Relaxed structures: R-3m KPrO2(10-14) on I4/mmm Sr4P2O(001)

4 cells of KPrO2(10-14) on 5 of Sr4P2O(001), with [04-4-1] along [2-10]; the film is strained by +4.0% and +1.1% in the plane and −1.6% along its normal. The learned potential PET-MAD placed the film on the substrate, for up to three pairs of terminations. DFT then relaxed up to 6 Å on each side of the interface, with the rest of the substrate held and the rest of the film rigid, and the same atoms of each slab alone.

The interface (28 K, 71 O, 30 P, 28 Pr and 60 Sr atoms), relaxed in r2SCAN+rVV10:
217
Lattice="4.796 9.592 0 -9.592 4.796 0 0 0 53.76" pbc="T T F"
Sr 0.003 0.01 7.005
Sr -4.793 4.806 7.005
Sr 0.003 4.806 7.005
Sr -4.793 9.601 7.005
Sr 0.003 9.601 7.005
P -2.405 2.393 7.571
P -7.2 7.189 7.571
P -2.404 7.189 7.571
P 2.391 7.189 7.571
P -2.405 11.985 7.571
O -4.797 4.795 9.598
O -0.001 4.795 9.598
O -4.797 9.591 9.598
O -0.001 9.591 9.598
O 4.795 9.591 9.598
Sr -0.003 2.398 9.718
Sr -7.195 4.796 9.715
Sr -2.399 4.796 9.715
Sr 2.397 4.796 9.715
Sr -4.799 7.194 9.718
Sr -0.003 7.194 9.718
Sr -2.399 9.592 9.715
Sr 2.397 9.592 9.715
Sr -4.799 11.99 9.718
Sr -0.003 11.99 9.718
P -2.398 2.398 11.925
P -7.194 7.194 11.925
P -2.398 7.194 11.925
P 2.398 7.194 11.925
P -2.398 11.99 11.925
Sr 0 0 12.562
Sr -4.796 4.796 12.562
Sr 0 4.796 12.562
Sr -4.796 9.592 12.562
Sr 0 9.592 12.562
Sr -2.398 2.398 14.953
Sr -7.194 7.194 14.953
Sr -2.398 7.194 14.953
Sr 2.398 7.194 14.953
Sr -2.398 11.99 14.953
P 0 0 15.59
P -4.796 4.796 15.59
P 0 4.796 15.59
P -4.796 9.592 15.59
P 0 9.592 15.59
Sr -4.796 2.398 17.744
O -2.398 2.398 17.744
Sr 0 2.398 17.744
Sr -7.194 4.796 17.744
Sr -2.398 4.796 17.744
Sr 2.398 4.796 17.744
O -7.194 7.194 17.744
Sr -4.796 7.194 17.744
O -2.398 7.194 17.744
Sr 0 7.194 17.744
O 2.398 7.194 17.744
Sr -2.398 9.592 17.744
Sr 2.398 9.592 17.744
Sr -4.796 11.99 17.744
O -2.398 11.99 17.744
P 0 0 19.899
P -4.796 4.796 19.899
P 0 4.796 19.899
P -4.796 9.592 19.899
P 0 9.592 19.899
Sr -2.398 2.398 20.535
Sr -7.194 7.194 20.535
Sr -2.398 7.194 20.535
Sr 2.398 7.194 20.535
Sr -2.398 11.99 20.535
Sr 0 0 22.927
Sr -4.796 4.796 22.927
Sr 0 4.796 22.927
Sr -4.796 9.592 22.927
Sr 0 9.592 22.927
P -2.398 2.398 23.563
P -7.194 7.194 23.563
P -2.398 7.194 23.563
P 2.398 7.194 23.563
P -2.398 11.99 23.563
O -4.816 4.79 25.513
Sr -4.792 2.431 25.62
Sr 0.022 7.231 25.551
Sr -2.396 9.594 25.603
O -0.004 9.62 25.589
Sr -4.835 11.948 25.616
Sr -7.221 4.845 25.651
O -4.788 9.548 25.685
Sr -4.76 7.143 25.751
Sr -7.179 9.496 25.761
Sr 2.392 9.648 25.753
Sr -2.425 4.781 25.936
O 0.004 4.84 25.924
O -4.804 14.365 25.91
Sr -0.04 2.408 26.155
P 2.503 7.212 27.808
P -2.251 7.398 27.893
P -2.519 11.874 27.867
P -2.646 2.404 27.981
P -7.047 7.061 28.003
Sr 0.218 5.552 28.442
Sr -0.148 9.85 28.426
Sr -4.525 9.39 28.509
Sr -4.872 13.813 28.493
Sr -5.391 4.535 28.772
O 0.188 6.31 30.792
O -0.748 9.983 30.795
Pr -1.732 7.688 30.933
K 2.175 9.068 30.927
O -6.448 4.192 30.954
O -3.88 9.289 31.05
K -6.706 10.292 31.034
Pr -2.666 11.56 30.975
K -3.815 2.829 31.11
K -5.286 6.887 31.118
O -4.702 13.005 31.138
Pr -0.563 4.078 31.267
Pr -8.492 5.689 31.349
O -1.127 1.749 31.426
O 1.557 3.163 31.441
O -2.684 5.462 31.356
O -1.895 7.792 33.36
O -2.983 11.387 33.377
O -0.707 4.187 33.536
O -8.876 5.379 33.597
K 0.837 6.701 33.595
Pr -3.936 9.131 33.564
K -0.326 10.193 33.574
Pr -5.063 12.69 33.598
Pr -1.523 1.828 33.727
K -6.216 4.229 33.687
Pr -2.8 5.51 33.652
O -3.6 3.112 33.847
O -4.85 6.85 33.839
O 2.413 9.143 33.813
O -5.996 10.453 33.814
K -7.53 8.007 33.868
O -1.684 1.825 36.071
O -2.883 5.422 36.071
O -4.082 9.019 36.071
O -5.281 12.616 36.071
Pr -3.789 3.138 36.249
K -0.196 4.34 36.25
K -8.589 5.539 36.25
Pr -4.988 6.735 36.249
K -1.395 7.937 36.25
Pr 2.206 9.133 36.249
Pr -6.187 10.332 36.249
K -2.594 11.534 36.25
O -5.9 4.45 36.424
O 1.294 6.848 36.424
O -7.099 8.047 36.424
O 0.095 10.445 36.424
O -3.984 3.056 38.644
O -5.183 6.653 38.644
O 2.011 9.051 38.644
O -6.382 10.25 38.644
K -1.298 1.975 38.822
Pr -6.09 4.369 38.822
K -2.497 5.572 38.822
Pr 1.104 6.767 38.822
Pr -7.289 7.966 38.822
K -3.696 9.169 38.822
Pr -0.095 10.364 38.822
K -4.895 12.766 38.822
O 0.192 4.483 38.997
O -8.201 5.682 38.997
O -1.007 8.08 38.997
O -2.206 11.677 38.997
O -6.285 4.288 41.217
O 0.909 6.686 41.217
O -7.484 7.885 41.217
O -0.29 10.283 41.217
K -3.598 3.206 41.395
Pr 0.003 4.402 41.395
Pr -8.39 5.601 41.395
K -4.797 6.803 41.395
Pr -1.196 7.999 41.395
K 2.397 9.201 41.395
K -5.996 10.4 41.395
Pr -2.395 11.596 41.395
O -0.91 2.117 41.57
O -2.109 5.714 41.57
O -3.308 9.311 41.57
O -4.507 12.908 41.57
O -0.226 4.331 43.818
O -8.619 5.53 43.818
O -1.425 7.928 43.818
O -2.624 11.525 43.818
Pr -1.107 2.039 44.031
K -5.944 4.425 43.974
Pr -2.306 5.636 44.031
K 1.25 6.823 43.974
K -7.143 8.022 43.974
Pr -3.505 9.233 44.031
K 0.051 10.42 43.974
Pr -4.704 12.83 44.031
O -3.246 3.325 44.221
O -4.445 6.922 44.221
O 2.749 9.32 44.221
O -5.644 10.519 44.221
O -1.351 1.952 46.365
O -2.55 5.549 46.365
O -3.749 9.146 46.365
O -4.948 12.743 46.365
Pr -3.533 3.231 46.533
Pr -4.732 6.828 46.533
Pr 2.462 9.226 46.533
Pr -5.931 10.425 46.533
O -5.486 4.567 46.6
O 1.708 6.965 46.6
O -6.685 8.164 46.6
O 0.509 10.562 46.6
K 0.161 4.46 46.683
K -8.232 5.659 46.683
K -1.038 8.057 46.683
K -2.237 11.654 46.683

The strained slab of R-3m KPrO2(10-14) alone (28 K, 56 O and 28 Pr atoms), relaxed in r2SCAN+rVV10:
112
Lattice="4.796 9.592 0 -9.592 4.796 0 0 0 28.8" pbc="T T F"
K -4.101 3.04 6.565
K -5.3 6.637 6.565
K 1.894 9.035 6.565
K -6.499 10.234 6.565
O -6.85 4.119 6.672
O 0.344 6.516 6.672
O -8.049 7.715 6.672
O -0.855 10.113 6.672
Pr -0.424 4.263 6.776
Pr -8.817 5.463 6.776
Pr -1.623 7.861 6.776
Pr -2.822 11.457 6.776
O -1.392 1.94 6.867
O -2.591 5.537 6.867
O -3.79 9.134 6.867
O -4.989 12.731 6.867
O -0.684 4.176 9.049
O -9.077 5.375 9.049
O -1.883 7.773 9.049
O -3.082 11.37 9.049
Pr -1.633 1.861 9.212
Pr -2.832 5.458 9.212
Pr -4.031 9.055 9.212
Pr -5.23 12.652 9.212
K -6.375 4.282 9.271
K 0.819 6.68 9.271
K -7.574 7.879 9.271
K -0.38 10.277 9.271
O -3.692 3.172 9.406
O -4.891 6.769 9.406
O 2.303 9.168 9.406
O -6.09 10.367 9.406
O -1.786 1.798 11.65
O -2.986 5.395 11.65
O -4.184 8.992 11.65
O -5.383 12.589 11.65
Pr -3.892 3.111 11.827
K -0.299 4.313 11.828
K -8.692 5.512 11.828
Pr -5.091 6.707 11.827
K -1.498 7.91 11.828
Pr 2.103 9.105 11.827
Pr -6.29 10.305 11.827
K -2.697 11.507 11.828
O -6.003 4.423 12.002
O 1.191 6.821 12.002
O -7.202 8.02 12.002
O -0.008 10.418 12.002
O -4.087 3.029 14.223
O -5.286 6.626 14.223
O 1.908 9.024 14.223
O -6.485 10.223 14.223
K -1.4 1.948 14.401
Pr -6.193 4.342 14.4
K -2.599 5.545 14.401
Pr 1.001 6.74 14.4
Pr -7.392 7.939 14.4
K -3.798 9.142 14.401
Pr -0.198 10.337 14.4
K -4.997 12.738 14.401
O 0.089 4.456 14.575
O -8.304 5.655 14.575
O -1.11 8.053 14.575
O -2.309 11.65 14.575
O -6.388 4.261 16.795
O 0.806 6.659 16.795
O -7.587 7.858 16.795
O -0.393 10.256 16.795
K -3.701 3.179 16.974
Pr -0.1 4.375 16.973
Pr -8.493 5.574 16.973
K -4.9 6.776 16.974
Pr -1.299 7.971 16.973
K 2.294 9.174 16.974
K -6.099 10.373 16.974
Pr -2.498 11.568 16.973
O -1.012 2.09 17.148
O -2.211 5.687 17.148
O -3.41 9.284 17.148
O -4.609 12.881 17.148
O -0.329 4.304 19.397
O -8.722 5.503 19.397
O -1.528 7.901 19.397
O -2.727 11.498 19.397
Pr -1.21 2.012 19.61
K -6.047 4.398 19.552
Pr -2.409 5.609 19.61
K 1.147 6.796 19.552
K -7.246 7.995 19.552
Pr -3.608 9.206 19.61
K -0.052 10.393 19.552
Pr -4.807 12.803 19.61
O -3.349 3.298 19.799
O -4.548 6.895 19.799
O 2.646 9.293 19.799
O -5.747 10.492 19.799
O -1.454 1.925 21.944
O -2.653 5.522 21.944
O -3.852 9.119 21.944
O -5.051 12.716 21.944
Pr -3.636 3.204 22.111
Pr -4.835 6.801 22.111
Pr 2.359 9.199 22.111
Pr -6.034 10.398 22.111
O -5.588 4.54 22.179
O 1.606 6.938 22.179
O -6.787 8.137 22.179
O 0.407 10.535 22.179
K 0.058 4.433 22.261
K -8.335 5.632 22.261
K -1.141 8.03 22.261
K -2.34 11.627 22.261
